Relaxed structures from a DFT study of gaseous [InBr3]2; name: indium tribromide dimer

They can include metastable forms and fragments. An ion may have rearranged or come apart. Learned potentials proposed many of the starting structures.

The neutral form of (InBr3)2 (6 Br and 2 In atoms, singlet), relaxed in ωB97X-D3(BJ):
8
pbc="F F F"
In -0.817 -0.807 1.389
Br -1.65 0.15 -0.884
Br -1.637 0.623 3.163
Br -1.007 -3.22 1.323
In 0.818 0.806 -1.389
Br 1.652 -0.156 0.881
Br 1.64 -0.616 -3.168
Br 1.002 3.22 -1.315

The cation of (InBr3)2 (6 Br and 2 In atoms, charge +1, doublet), relaxed in ωB97X-D3(BJ):
8
pbc="F F F"
In 0.735 -0.571 0.68
Br 3.214 -0.449 1.366
Br -0.071 1.882 0.907
Br 1.29 -2.399 2.304
In -1.359 0.878 -1.122
Br -2.789 2.123 -2.55
Br 0.835 -0.291 -1.896
Br -1.855 -1.174 0.31

The anion of (InBr3)2 (6 Br and 2 In atoms, charge -1, doublet), relaxed in ωB97X-D3(BJ):
8
pbc="F F F"
In -0.324 -1.688 1.302
Br -1.318 -0.417 -0.956
Br -0.893 0.092 3.001
Br -2.069 -3.563 1.326
In 0.708 1.129 -1.137
Br 2.331 -0.007 0.377
Br 1.465 1.049 -3.493
Br 0.1 3.405 -0.419
